Relaxed point defects in TiGeTe6 (C2/m)

Each is one defect in a periodic cell, named by the atoms that it adds and removes. Nearby atoms may have rearranged, and its site needn't be the most stable one. Unless it was free, the lattice is the bulk crystal's, which may come from another functional.

One interstitial Ti atom (Ge10Te60Ti11, charge -2), loosely relaxed in r2SCAN+rVV10:
81
Lattice="-7.1444 9.7897 0.0392 -7.1444 -9.7897 0.0392 -4.4565 0 17.0584" pbc="T T T"
Te -11.571 1.872 0.239
Te -12.027 -2.111 0.343
Te -4.595 0.094 0.265
Te -5.149 3.931 0.355
Te -13.311 0.025 1.686
Ti -6.509 -3.909 1.982
Te -6.893 -1.365 1.968
Te -6.502 5.982 2.018
Te -6.914 -6.558 2.052
Te -6.525 2.049 2.11
Te -3.808 -3.909 2.839
Te -3.573 0.002 3.029
Te -10.701 -5.849 3.054
Te -10.594 -1.947 3.143
Te -10.654 2.007 3.105
Te -7.149 3.962 4.337
Te -7.15 7.836 4.275
Ti -5.256 -1.817 4.4
Ti -12.205 0.018 4.416
Ti -12.158 -3.899 4.463
Ti -4.986 1.985 4.492
Ti -12.327 3.86 4.465
Te -7.245 -7.848 4.563
Te -7.245 -3.904 4.565
Te -7.238 0.233 4.681
Te -10.787 5.91 5.81
Te -10.564 -5.824 5.922
Te -10.632 -1.906 5.949
Te -3.545 -0.012 5.964
Te -10.717 1.973 5.99
Ge -13.025 -3.923 6.956
Ge -5.863 -1.944 6.991
Ge -13.03 -0.007 6.97
Ge -5.81 1.968 7.002
Ge -13.001 3.942 7.028
Te -14.665 -1.982 7.905
Te -7.506 3.947 7.898
Te -7.431 0.064 8.011
Te -14.626 1.946 8.014
Te -7.454 -3.907 8.053
Te -11.371 -3.919 9.139
Te -4.175 -1.96 9.155
Te -11.386 -0.046 9.162
Te -4.155 1.991 9.201
Te -11.319 3.919 9.19
Ge -13.018 -1.984 10.132
Ge -5.822 3.923 10.113
Ge -5.775 -3.903 10.171
Ge -5.75 0.021 10.174
Ge -12.939 1.95 10.172
Te -8.136 -1.942 11.139
Te -8.194 -5.881 11.218
Te -15.32 -0.013 11.197
Te -8.157 1.931 11.154
Te -8.271 5.843 11.344
Te -11.625 -3.962 12.505
Te -11.598 -0.076 12.622
Te -11.584 -7.809 12.674
Ti -6.603 -3.922 12.662
Ti -13.684 -1.996 12.696
Ti -6.588 0.033 12.681
Ti -13.739 1.904 12.678
Te -11.631 3.844 12.725
Ti -6.543 3.891 12.657
Te -11.613 7.821 12.804
Te -8.06 -5.91 14.043
Te -8.139 -1.943 13.979
Te -8.133 1.984 14.018
Te -15.206 -0.062 14.09
Te -8.028 5.84 14.076
Te -12.055 -6.043 15.064
Te -12.063 -1.926 15.076
Te -12.219 1.955 15.087
Te -12.285 5.979 15.119
Te -5.236 0.049 15.211
Te -6.786 -1.93 16.695
Te -13.776 -0.096 16.716
Te -6.792 2.014 16.722
Te -13.599 3.835 16.768
Te -12.941 -3.968 17.006
Te -9.21 -4.059 17.053

One interstitial Ti atom (Ge10Te60Ti11, charge -4), loosely relaxed in r2SCAN+rVV10:
81
Lattice="-7.1444 9.7897 0.0392 -7.1444 -9.7897 0.0392 -4.4565 0 17.0584" pbc="T T T"
Te -4.527 0.109 0.174
Te -11.739 1.855 0.286
Te -4.88 4.061 0.325
Te -12.315 -2.027 0.394
Te -6.231 1.963 1.721
Te -6.94 -6.475 1.946
Ti -6.529 -3.931 2.013
Te -6.919 -1.349 1.978
Te -13.647 -0.062 1.984
Te -6.567 5.792 2.092
Te -3.83 -3.931 2.86
Te -10.727 -2.004 3.045
Te -3.541 -0.073 3.014
Te -10.624 -5.883 3.126
Te -10.752 1.944 3.069
Te -7.162 3.872 4.307
Ti -5.235 -1.89 4.399
Ti -5.045 1.933 4.379
Ti -12.441 3.76 4.445
Te -7.178 7.694 4.395
Ti -12.165 -3.952 4.492
Ti -12.221 -0.065 4.469
Te -7.276 -3.933 4.581
Te -7.246 0.085 4.597
Te -7.27 -8.074 4.673
Te -10.825 5.817 5.815
Te -10.585 -1.995 5.913
Te -3.564 -0.043 5.908
Te -10.603 -5.927 5.964
Te -10.737 1.946 5.997
Ge -5.844 1.935 6.932
Ge -12.989 -3.934 6.978
Ge -5.875 -1.994 6.967
Ge -12.958 -0.029 7.02
Ge -13.027 3.877 7.031
Te -7.469 0.009 7.943
Te -7.483 3.921 7.884
Te -14.635 -2.022 7.952
Te -14.582 1.87 8.039
Te -7.456 -3.931 8.068
Te -4.182 -1.948 9.133
Te -4.201 1.992 9.149
Te -11.334 -3.926 9.161
Te -11.289 -0.034 9.232
Te -11.323 3.919 9.185
Ge -5.797 0.012 10.12
Ge -5.833 3.933 10.105
Ge -5.763 -3.916 10.176
Ge -12.938 -1.968 10.155
Ge -12.895 1.936 10.21
Te -8.091 -5.873 11.136
Te -8.148 1.978 11.128
Te -8.161 -1.95 11.207
Te -15.267 0.034 11.204
Te -8.241 5.915 11.347
Te -11.588 -3.871 12.523
Te -11.578 -7.748 12.639
Ti -6.578 0.075 12.625
Ti -6.56 -3.883 12.681
Ti -13.649 -1.923 12.7
Te -11.564 -0.022 12.655
Ti -13.686 1.958 12.734
Ti -6.518 3.97 12.666
Te -11.609 7.938 12.701
Te -11.588 3.95 12.769
Te -8.121 -5.862 13.995
Te -8.073 2.034 14.025
Te -8.013 -1.885 14.057
Te -15.211 -0.002 14.086
Te -8.009 5.929 14.087
Te -5.046 0.076 15.029
Te -12.093 -5.892 15.11
Te -12.029 -1.767 15.056
Te -12.259 5.799 15.173
Te -12.344 2.018 15.283
Te -6.419 -1.864 16.679
Te -13.843 -0.023 16.74
Te -6.728 2.05 16.675
Te -14.097 3.898 16.806
Te -12.957 -3.864 17.012
Te -9.193 -3.754 17.07

One interstitial Ti atom (Ge10Te60Ti11, charge +3, atomic moments summing to 0.8 μB), loosely relaxed in r2SCAN+rVV10:
81
Lattice="-7.1444 9.7897 0.0392 -7.1444 -9.7897 0.0392 -4.4565 0 17.0584" pbc="T T T"
Te -12.206 -1.899 0.141
Te -5.075 3.861 0.106
Te -4.993 -3.918 0.354
Te -4.952 -0.01 0.35
Te -12.098 1.963 0.392
Ti -11.164 -3.917 1.497
Te -6.333 -5.874 2.025
Te -6.327 -1.97 2.034
Te -13.481 0.045 2.016
Te -6.337 1.905 1.978
Te -6.638 5.877 2.154
Te -3.384 -0.026 3.1
Te -10.522 1.979 3.146
Te -10.404 -6.012 3.171
Te -10.401 -1.833 3.18
Te -10.517 5.871 3.153
Te -7.03 -7.855 4.368
Te -7.031 -3.911 4.353
Te -7.035 0.024 4.376
Te -7.024 3.905 4.422
Te -7.014 7.839 4.423
Ti -12.101 -3.93 4.542
Ti -4.891 -1.961 4.474
Ti -12.061 0.037 4.503
Ti -4.917 1.918 4.465
Ti -12.039 3.916 4.507
Te -10.48 -5.822 5.943
Te -10.497 -2.013 5.948
Te -3.355 0.015 5.94
Te -10.491 1.95 5.977
Te -10.489 5.874 5.973
Ge -13.002 -3.918 7.038
Ge -5.78 -1.961 6.972
Ge -12.968 0.008 7.011
Ge -5.827 1.95 6.977
Ge -12.925 3.916 7.006
Te -7.405 -3.919 7.938
Te -7.422 -0.009 7.939
Te -7.467 3.916 7.936
Te -14.607 -1.954 7.972
Te -14.57 1.967 7.97
Te -11.325 -3.916 9.185
Te -4.173 -1.959 9.175
Te -11.336 -0.02 9.218
Te -4.192 1.984 9.182
Te -11.317 3.918 9.211
Ge -5.791 -3.915 10.147
Ge -5.806 -0.006 10.143
Ge -5.828 3.925 10.139
Ge -12.966 -1.96 10.179
Ge -12.953 1.973 10.178
Te -8.242 1.955 11.149
Te -8.248 -5.869 11.171
Te -8.25 -1.959 11.169
Te -15.384 0.006 11.189
Te -8.333 5.879 11.291
Ti -6.695 -3.911 12.632
Ti -6.687 0 12.636
Ti -6.701 3.933 12.637
Te -11.699 -3.918 12.737
Ti -13.84 -1.961 12.677
Ti -13.832 1.966 12.674
Te -11.705 -7.796 12.754
Te -11.699 -0.027 12.751
Te -11.694 3.914 12.788
Te -11.691 7.833 12.795
Te -8.22 -5.869 13.979
Te -8.228 -1.95 13.972
Te -15.357 0.018 14.016
Te -8.205 1.951 13.981
Te -8.17 5.882 14.062
Te -12.327 -5.97 15.043
Te -12.331 -1.85 15.046
Te -5.28 -0.03 15.109
Te -12.42 1.996 15.145
Te -12.388 5.883 15.097
Te -6.667 1.984 16.712
Te -6.597 -1.959 16.763
Te -13.807 -0.025 16.753
Te -13.74 3.923 16.804
Te -13.421 -3.91 16.981

One interstitial Ti atom (Ge10Te60Ti11, charge +1, atomic moments summing to 0.7 μB), relaxed in r2SCAN+rVV10:
81
Lattice="-7.1444 9.7897 0.0392 -7.1444 -9.7897 0.0392 -4.4565 0 17.0584" pbc="T T T"
Te -12.039 -1.76 0.101
Te -4.993 3.761 0.13
Te -5.028 -3.92 0.347
Te -5.02 -0.014 0.374
Te -12.147 1.988 0.411
Ti -11.383 -3.889 1.493
Te -6.402 -5.85 2.027
Te -6.391 -1.979 2.026
Te -13.507 0.012 1.997
Te -6.408 1.943 2.045
Te -6.725 5.922 2.187
Te -3.429 -0.033 3.069
Te -10.56 1.966 3.117
Te -10.543 5.864 3.138
Te -10.492 -5.978 3.158
Te -10.463 -1.859 3.171
Te -7.06 -7.846 4.357
Te -7.056 -3.922 4.383
Te -7.053 -0.016 4.395
Ti -12.166 -3.953 4.55
Ti -4.922 -1.972 4.459
Ti -12.09 0.022 4.497
Ti -4.926 1.912 4.487
Te -7.053 3.791 4.509
Ti -12.065 3.907 4.49
Te -7.048 7.886 4.459
Te -3.34 -0.017 5.916
Te -10.514 -5.837 5.958
Te -10.537 -2.025 5.961
Te -10.5 1.941 5.954
Te -10.482 5.859 5.951
Ge -13.019 -3.93 7.048
Ge -5.783 -1.968 6.959
Ge -12.963 -0.001 7.01
Ge -5.799 1.942 6.995
Ge -12.936 3.909 6.987
Te -7.412 -3.925 7.922
Te -7.416 -0.02 7.94
Te -14.601 -1.951 7.996
Te -14.572 1.967 7.966
Te -7.451 3.886 7.971
Te -11.327 -3.918 9.19
Te -4.171 -1.962 9.161
Te -11.326 -0.011 9.224
Te -4.166 1.97 9.217
Te -11.321 3.925 9.194
Ge -5.792 -3.914 10.132
Ge -5.795 -0.008 10.141
Ge -12.956 -1.959 10.19
Ge -12.947 1.975 10.165
Ge -5.808 3.919 10.164
Te -8.237 -5.862 11.189
Te -8.241 -1.953 11.191
Te -15.361 0.012 11.193
Te -8.218 1.959 11.159
Te -8.257 5.876 11.247
Ti -6.664 -3.903 12.626
Ti -6.648 -0.009 12.645
Ti -13.824 -1.953 12.686
Te -11.672 -0.022 12.749
Ti -13.777 1.994 12.675
Ti -6.68 3.932 12.656
Te -11.653 3.958 12.701
Te -11.655 7.828 12.737
Te -11.672 -7.791 12.771
Te -11.664 -3.908 12.782
Te -8.157 -5.864 14.009
Te -8.177 -1.948 14.007
Te -15.309 0.061 14.027
Te -8.181 1.932 13.993
Te -8.111 5.891 14.091
Te -12.284 5.886 15.048
Te -12.326 -5.972 15.077
Te -12.324 -1.839 15.066
Te -5.21 -0.031 15.107
Te -12.327 2.01 15.133
Te -6.524 -1.987 16.735
Te -13.788 0.073 16.733
Te -6.657 1.917 16.701
Te -13.648 -3.898 16.847
Te -13.653 3.948 16.775

One interstitial Ti atom (Ge10Te60Ti11, charge -1, atomic moments summing to 0.7 μB), relaxed in r2SCAN+rVV10:
81
Lattice="-7.1444 9.7897 0.0392 -7.1444 -9.7897 0.0392 -4.4565 0 17.0584" pbc="T T T"
Te -12.04 -2.1 0.347
Te -4.564 0.119 0.275
Te -11.573 1.888 0.269
Te -5.1 3.989 0.343
Te -13.328 0.034 1.686
Ti -6.555 -3.911 2
Te -6.907 -1.329 2.037
Te -6.417 2.075 1.982
Te -6.515 5.999 2.024
Te -6.89 -6.561 2.079
Te -3.816 -3.925 2.825
Te -3.553 -0.016 3.036
Te -10.672 -5.847 3.091
Te -10.604 -1.964 3.144
Te -10.634 2.019 3.128
Te -7.157 3.93 4.304
Te -7.16 7.835 4.274
Ti -5.183 -1.88 4.428
Ti -12.197 0.011 4.413
Ti -12.173 -3.906 4.468
Ti -5.004 1.962 4.457
Ti -12.305 3.867 4.49
Te -7.234 -7.842 4.58
Te -7.234 -3.913 4.589
Te -7.218 0.107 4.627
Te -10.732 5.883 5.819
Te -10.594 -5.852 5.929
Te -10.637 -1.928 5.949
Te -3.542 -0.014 5.965
Te -10.702 1.955 5.999
Ge -13.045 -3.929 6.951
Ge -5.832 -1.972 7.004
Ge -13.026 -0.016 6.969
Ge -5.831 1.954 6.98
Ge -12.985 3.933 7.047
Te -14.67 -1.981 7.914
Te -7.513 3.927 7.89
Te -7.435 0.024 7.999
Te -14.612 1.939 8.026
Te -7.438 -3.917 8.068
Te -11.387 -3.921 9.13
Te -4.164 -1.963 9.174
Te -11.383 -0.047 9.156
Te -4.192 1.99 9.17
Te -11.302 3.911 9.201
Ge -13.016 -1.981 10.132
Ge -5.842 3.929 10.106
Ge -5.759 -3.914 10.182
Ge -5.767 0.01 10.173
Ge -12.924 1.948 10.181
Te -8.196 -5.876 11.215
Te -8.153 -1.957 11.151
Te -15.323 -0.006 11.198
Te -8.169 1.935 11.156
Te -8.285 5.855 11.328
Te -11.632 -3.943 12.507
Te -11.602 -0.059 12.638
Ti -6.558 3.916 12.645
Te -11.607 -7.801 12.669
Ti -6.609 -3.92 12.665
Ti -13.694 -1.985 12.69
Ti -6.605 0.033 12.676
Ti -13.752 1.915 12.679
Te -11.628 3.852 12.755
Te -11.624 7.837 12.798
Te -8.084 -5.897 14.03
Te -8.149 -1.947 13.979
Te -8.135 2.002 14.006
Te -15.223 -0.053 14.076
Te -8.052 5.861 14.06
Te -12.074 -5.997 15.058
Te -12.074 -1.907 15.072
Te -12.237 1.96 15.084
Te -12.292 5.963 15.11
Te -5.219 0.039 15.187
Te -6.732 -1.913 16.698
Te -13.785 -0.087 16.702
Te -6.76 2.022 16.684
Te -13.589 3.852 16.767
Te -12.998 -3.939 17.032
Te -9.261 -4.005 17.074

One interstitial Ti atom (Ge10Te60Ti11, charge -3, atomic moments summing to 0.6 μB), loosely relaxed in r2SCAN+rVV10:
81
Lattice="-7.1444 9.7897 0.0392 -7.1444 -9.7897 0.0392 -4.4565 0 17.0584" pbc="T T T"
Te -4.6 0.116 0.245
Te -11.64 1.87 0.243
Te -12.065 -2.082 0.356
Te -5.153 3.917 0.364
Te -13.369 0.018 1.747
Te -6.882 -1.372 1.941
Te -6.94 -6.518 2.015
Ti -6.503 -3.923 1.972
Te -6.507 5.972 2.024
Te -6.552 2.045 2.127
Te -3.813 -3.92 2.844
Te -3.585 0.006 3.013
Te -10.706 -5.864 3.052
Te -10.599 -1.953 3.139
Te -10.682 2.012 3.085
Te -7.15 7.836 4.284
Ti -5.271 -1.811 4.385
Ti -12.203 0.017 4.426
Ti -12.381 3.834 4.445
Te -7.151 3.962 4.352
Ti -12.154 -3.905 4.462
Ti -4.993 1.978 4.495
Te -7.252 -7.935 4.614
Te -7.263 -3.9 4.551
Te -7.251 0.242 4.67
Te -10.818 5.902 5.803
Te -10.561 -5.836 5.924
Te -10.613 -1.917 5.953
Te -3.551 -0.025 5.954
Te -10.724 1.978 5.976
Ge -13.009 -3.926 6.96
Ge -5.867 -1.949 6.979
Ge -13.013 0 6.975
Ge -5.806 1.963 7.005
Ge -13.022 3.93 7.014
Te -14.653 -1.993 7.91
Te -7.493 3.944 7.9
Te -7.429 0.062 8.014
Te -14.618 1.929 8.008
Te -7.456 -3.905 8.053
Te -11.359 -3.913 9.149
Te -4.178 -1.965 9.147
Te -11.355 -0.045 9.189
Te -4.148 1.992 9.199
Te -11.325 3.908 9.171
Ge -13.005 -1.974 10.133
Ge -5.81 3.926 10.119
Ge -5.768 -3.915 10.167
Ge -5.745 0.018 10.173
Ge -12.931 1.936 10.164
Te -8.117 -1.946 11.136
Te -8.173 -5.881 11.206
Te -15.309 -0.012 11.189
Te -8.133 1.934 11.155
Te -8.256 5.847 11.344
Te -11.609 -3.94 12.502
Te -11.587 -0.072 12.642
Te -11.574 -7.797 12.675
Ti -6.586 -3.924 12.667
Ti -13.677 -1.984 12.699
Ti -6.566 0.032 12.683
Ti -13.73 1.906 12.671
Te -11.611 3.847 12.735
Ti -6.522 3.904 12.664
Te -11.6 7.818 12.787
Te -8.049 -5.913 14.04
Te -8.123 -1.937 13.981
Te -8.103 1.988 14.03
Te -15.204 -0.047 14.091
Te -8.013 5.852 14.081
Te -12.056 -6.018 15.068
Te -12.066 -1.898 15.087
Te -12.212 1.964 15.076
Te -12.287 5.981 15.146
Te -5.211 0.028 15.213
Te -6.816 -1.92 16.703
Te -13.819 -0.069 16.722
Te -6.777 2 16.714
Te -13.632 3.84 16.75
Te -12.953 -3.957 17.003
Te -9.17 -4.034 17.045

One interstitial Ti atom (Ge10Te60Ti11, charge -5, atomic moments summing to 0.7 μB), loosely relaxed in r2SCAN+rVV10:
81
Lattice="-7.1444 9.7897 0.0392 -7.1444 -9.7897 0.0392 -4.4565 0 17.0584" pbc="T T T"
Te -4.558 0.1 0.19
Te -11.744 1.863 0.266
Te -4.915 4.063 0.339
Te -12.303 -2.015 0.392
Te -6.262 1.969 1.76
Te -6.937 -6.489 1.937
Ti -6.542 -3.936 1.981
Te -6.911 -1.371 1.951
Te -13.681 -0.065 1.962
Te -6.578 5.82 2.11
Te -3.852 -3.927 2.841
Te -3.552 -0.066 3.003
Te -10.773 1.934 3.047
Te -10.635 -5.871 3.108
Te -10.734 -1.994 3.051
Te -7.165 3.878 4.304
Ti -5.275 -1.86 4.374
Ti -5.043 1.94 4.383
Ti -12.464 3.742 4.423
Ti -12.166 -3.944 4.502
Ti -12.255 -0.068 4.457
Te -7.189 7.667 4.456
Te -7.287 -3.934 4.56
Te -7.258 0.154 4.622
Te -7.294 -8.072 4.688
Te -10.851 5.827 5.788
Te -10.585 -1.98 5.916
Te -3.57 -0.04 5.906
Te -10.594 -5.913 5.96
Te -10.753 1.946 5.977
Ge -5.835 1.939 6.937
Ge -12.983 -3.932 6.988
Ge -5.887 -1.975 6.952
Ge -12.952 -0.022 7.021
Ge -13.027 3.885 7.016
Te -7.48 3.93 7.898
Te -14.619 -2.02 7.969
Te -7.458 0.03 7.955
Te -14.573 1.877 8.041
Te -7.455 -3.924 8.058
Te -4.183 -1.938 9.112
Te -11.318 -3.921 9.164
Te -11.278 -0.031 9.233
Te -4.174 1.992 9.156
Te -11.317 3.927 9.178
Ge -5.783 0.025 10.12
Ge -5.813 3.93 10.108
Ge -5.756 -3.905 10.167
Ge -12.916 -1.965 10.168
Ge -12.881 1.943 10.21
Te -8.072 -5.873 11.134
Te -8.133 1.979 11.127
Te -8.142 -1.946 11.199
Te -15.24 0.033 11.203
Te -8.229 5.918 11.348
Te -11.586 -3.887 12.533
Ti -6.57 0.07 12.627
Te -11.571 -7.744 12.656
Ti -6.538 -3.882 12.681
Ti -13.633 -1.926 12.71
Te -11.544 -0.021 12.679
Ti -13.66 1.957 12.738
Ti -6.517 3.957 12.665
Te -11.59 7.948 12.716
Te -11.566 3.963 12.75
Te -8.098 -5.869 13.993
Te -8.062 2.02 14.043
Te -7.999 -1.898 14.064
Te -15.196 0.002 14.087
Te -8.003 5.926 14.09
Te -5.051 0.032 15.037
Te -12.09 -5.918 15.097
Te -12.039 -1.783 15.082
Te -12.238 5.746 15.176
Te -12.324 2.004 15.296
Te -6.462 -1.892 16.681
Te -13.879 -0.02 16.749
Te -6.737 2.04 16.681
Te -14.088 3.883 16.805
Te -12.984 -3.882 17.001
Te -9.205 -3.781 17.041

One interstitial Ge atom (Ge11Te60Ti10, charge +2), relaxed in r2SCAN+rVV10:
81
Lattice="-7.1444 9.7897 0.0392 -7.1444 -9.7897 0.0392 -4.4565 0 17.0584" pbc="T T T"
Te -5.036 -3.933 0.364
Te -12.185 -1.962 0.393
Te -5.04 -0.006 0.352
Te -12.177 1.969 0.395
Te -5.114 3.913 0.361
Te -6.419 -5.888 2.03
Te -6.405 -1.987 1.999
Te -13.541 0.019 2.035
Te -6.434 1.913 2.037
Te -6.444 5.905 2.036
Te -10.624 -5.887 2.93
Te -3.433 -0.024 3.023
Te -10.568 -1.938 3.069
Te -10.556 1.962 3.091
Te -10.56 5.856 3.089
Te -7.066 -7.838 4.363
Ti -12.046 -3.917 4.449
Te -7.063 -3.916 4.363
Ti -4.92 -1.978 4.408
Ti -12.065 0.014 4.448
Te -7.056 -0.005 4.368
Ti -4.907 1.943 4.418
Te -7.045 3.915 4.37
Te -7.051 7.836 4.361
Ti -12.066 3.907 4.479
Te -10.433 -5.879 5.815
Te -10.492 -1.962 5.92
Te -3.342 -0.004 5.879
Te -10.49 1.951 5.926
Te -10.498 5.869 5.926
Ge -5.689 -1.858 6.918
Ge -5.791 1.977 6.934
Ge -12.925 -3.945 6.967
Ge -12.832 -0.113 6.957
Ge -12.898 3.91 6.995
Te -7.369 -3.869 7.923
Te -14.543 -1.982 7.936
Te -7.404 0.015 7.906
Te -7.416 3.921 7.918
Te -14.525 1.902 7.96
Ge -9.377 -5.881 8.564
Te -11.357 -3.864 9.214
Te -4.184 -1.976 9.192
Te -11.34 0.02 9.236
Te -4.219 1.904 9.179
Te -11.318 3.915 9.219
Ge -5.838 3.918 10.143
Ge -5.797 -3.937 10.171
Ge -13.055 -1.846 10.218
Ge -5.908 -0.115 10.182
Ge -12.955 1.985 10.205
Te -8.244 -1.959 11.216
Te -8.238 1.961 11.208
Te -8.247 5.875 11.214
Te -8.303 -5.87 11.316
Te -15.391 0.004 11.251
Ti -6.69 -3.909 12.686
Ti -13.823 -1.97 12.727
Ti -6.672 0.023 12.689
Ti -13.833 1.955 12.721
Ti -6.672 3.921 12.659
Te -11.672 -7.835 12.778
Te -11.677 -3.913 12.776
Te -11.686 -0.006 12.773
Te -11.691 3.912 12.771
Te -11.686 7.835 12.776
Te -8.177 1.974 14.049
Te -8.164 -1.93 14.069
Te -15.31 -0.014 14.108
Te -8.181 5.865 14.051
Te -8.125 -5.875 14.199
Te -12.327 -5.871 15.111
Te -12.35 -1.979 15.139
Te -5.195 0.029 15.1
Te -12.307 1.922 15.103
Te -12.298 5.909 15.105
Te -6.56 -1.958 16.739
Te -6.56 1.971 16.74
Te -13.713 -3.931 16.782
Te -13.711 -0.002 16.786
Te -13.63 3.913 16.777

One interstitial Ge atom (Ge11Te60Ti10, charge +4), loosely relaxed in r2SCAN+rVV10:
81
Lattice="-7.1444 9.7897 0.0392 -7.1444 -9.7897 0.0392 -4.4565 0 17.0584" pbc="T T T"
Te -5.004 3.909 0.245
Te -4.968 -3.947 0.346
Te -11.966 -1.878 0.402
Te -4.833 -0.089 0.351
Te -12.1 1.98 0.398
Te -6.38 1.803 1.819
Te -6.373 6.018 1.817
Te -6.353 -5.88 1.974
Te -6.389 -2.072 1.996
Te -13.541 0.096 2.036
Te -10.695 -5.879 2.842
Te -10.598 -1.953 3.039
Te -3.464 -0.036 2.973
Te -10.524 1.969 3.119
Te -10.539 5.86 3.111
Te -7.209 3.909 4.164
Te -7.086 -7.854 4.321
Ti -12.11 -3.913 4.328
Te -7.083 -3.893 4.323
Te -7.043 0.035 4.324
Ti -4.951 1.934 4.278
Te -7.05 7.802 4.316
Ti -4.94 -2 4.437
Ti -12.075 0.033 4.469
Ti -12.063 3.91 4.483
Te -10.356 -5.882 5.782
Te -10.5 5.866 5.948
Te -10.542 -1.936 6.018
Te -3.392 -0.025 5.971
Te -10.501 1.962 5.951
Ge -5.904 3.889 6.341
Ge -12.612 -3.4 7.015
Ge -5.815 -2.062 6.975
Ge -12.963 0.1 7.001
Ge -5.443 1.419 6.99
Ge -12.955 3.915 7.002
Te -14.562 -1.917 7.948
Te -7.414 -0.032 7.919
Te -7.46 -3.949 7.96
Te -14.606 1.989 7.992
Te -7.735 3.932 8.19
Te -4.192 -1.984 9.177
Te -11.349 0.032 9.209
Te -11.346 3.914 9.216
Te -11.334 -3.918 9.304
Te -4.18 1.968 9.281
Ge -5.82 -3.919 10.16
Ge -12.965 -1.911 10.223
Ge -5.813 -0.04 10.188
Ge -12.975 1.97 10.2
Ge -5.909 3.922 10.154
Te -8.281 -5.87 11.228
Te -8.263 -1.959 11.225
Te -15.422 0.008 11.271
Te -8.289 1.947 11.28
Te -8.292 5.881 11.272
Ti -6.698 -3.912 12.653
Ti -13.833 -1.953 12.715
Ti -6.676 0.003 12.681
Ti -13.846 1.96 12.7
Ti -6.7 3.923 12.688
Te -11.687 -7.846 12.755
Te -11.689 -3.899 12.752
Te -11.697 0.007 12.765
Te -11.682 3.913 12.795
Te -11.694 7.824 12.765
Te -8.21 -5.865 14.025
Te -8.175 -1.955 14.042
Te -15.337 0.001 14.08
Te -8.171 1.959 14.084
Te -8.178 5.881 14.082
Te -12.305 -5.868 15.097
Te -12.329 -1.952 15.108
Te -5.186 0.002 15.087
Te -12.366 1.975 15.101
Te -12.373 5.868 15.095
Te -13.609 -3.936 16.809
Te -6.519 -1.933 16.797
Te -13.651 -0.022 16.835
Te -6.439 1.985 16.784
Te -13.659 3.918 16.836

One interstitial Ge atom (Ge11Te60Ti10, charge -2), loosely relaxed in r2SCAN+rVV10:
81
Lattice="-7.1444 9.7897 0.0392 -7.1444 -9.7897 0.0392 -4.4565 0 17.0584" pbc="T T T"
Te -5.065 -3.897 0.334
Te -4.561 0.138 0.306
Te -11.701 1.838 0.346
Te -5.122 3.945 0.328
Te -12.218 -2.024 0.371
Te -13.479 0.065 1.929
Te -6.376 1.879 1.921
Te -6.492 -5.898 1.977
Te -6.5 -1.927 1.974
Te -6.527 5.872 2.006
Ge -8.342 -3.914 2.461
Te -10.686 -5.898 3.08
Te -10.66 -1.96 3.096
Te -3.467 -0.06 3.082
Te -10.606 2.015 3.128
Te -10.73 5.872 3.1
Te -7.151 3.876 4.304
Te -7.141 7.873 4.28
Te -7.167 -7.801 4.356
Te -7.171 -0.031 4.381
Ti -5.021 1.89 4.416
Ti -12.197 -3.928 4.453
Ti -5.067 -1.997 4.494
Ti -12.158 0.064 4.451
Ti -12.214 3.955 4.533
Te -7.157 -3.918 4.93
Te -10.608 -5.887 5.91
Te -10.613 -1.946 5.922
Te -10.55 5.875 5.945
Te -3.491 -0.006 5.971
Te -10.635 1.966 6.01
Ge -13.052 -3.921 6.937
Ge -5.87 1.931 6.924
Ge -13.014 0.024 6.961
Ge -5.763 -1.969 7.066
Ge -12.909 3.927 7.108
Te -14.647 -1.955 7.919
Te -7.507 3.914 7.882
Te -7.436 -0.018 7.976
Te -14.584 1.974 8.018
Te -7.367 -3.916 8.151
Te -11.396 -3.913 9.116
Te -4.224 1.97 9.109
Te -11.375 -0.009 9.157
Te -4.12 -1.95 9.261
Te -11.264 3.906 9.302
Ge -13.011 -1.967 10.116
Ge -5.856 3.929 10.072
Ge -5.789 0.011 10.166
Ge -12.947 1.954 10.209
Ge -5.701 -3.915 10.262
Te -8.195 -5.857 11.234
Te -8.179 -1.968 11.215
Te -15.349 0.022 11.198
Te -8.192 1.936 11.162
Te -8.247 5.87 11.198
Te -11.647 -3.912 12.507
Ti -13.749 -1.963 12.649
Ti -6.587 3.927 12.601
Te -11.623 -7.829 12.669
Ti -6.623 -3.908 12.717
Te -11.641 -0.001 12.695
Ti -6.632 0.033 12.671
Ti -13.792 1.942 12.717
Te -11.638 3.878 12.861
Te -11.629 7.851 12.851
Te -8.145 -1.929 14.042
Te -8.109 2.021 14.035
Te -8.066 5.87 14.033
Te -8.137 -5.875 14.066
Te -15.276 -0.049 14.069
Te -12.147 -5.949 15.013
Te -12.185 -1.903 15.04
Te -5.198 0.035 15.126
Te -12.348 1.933 15.165
Te -12.319 5.9 15.16
Te -13.565 -3.943 16.66
Te -13.85 -0.114 16.737
Te -6.65 2.075 16.686
Te -6.604 -1.91 16.766
Te -13.709 3.896 16.811
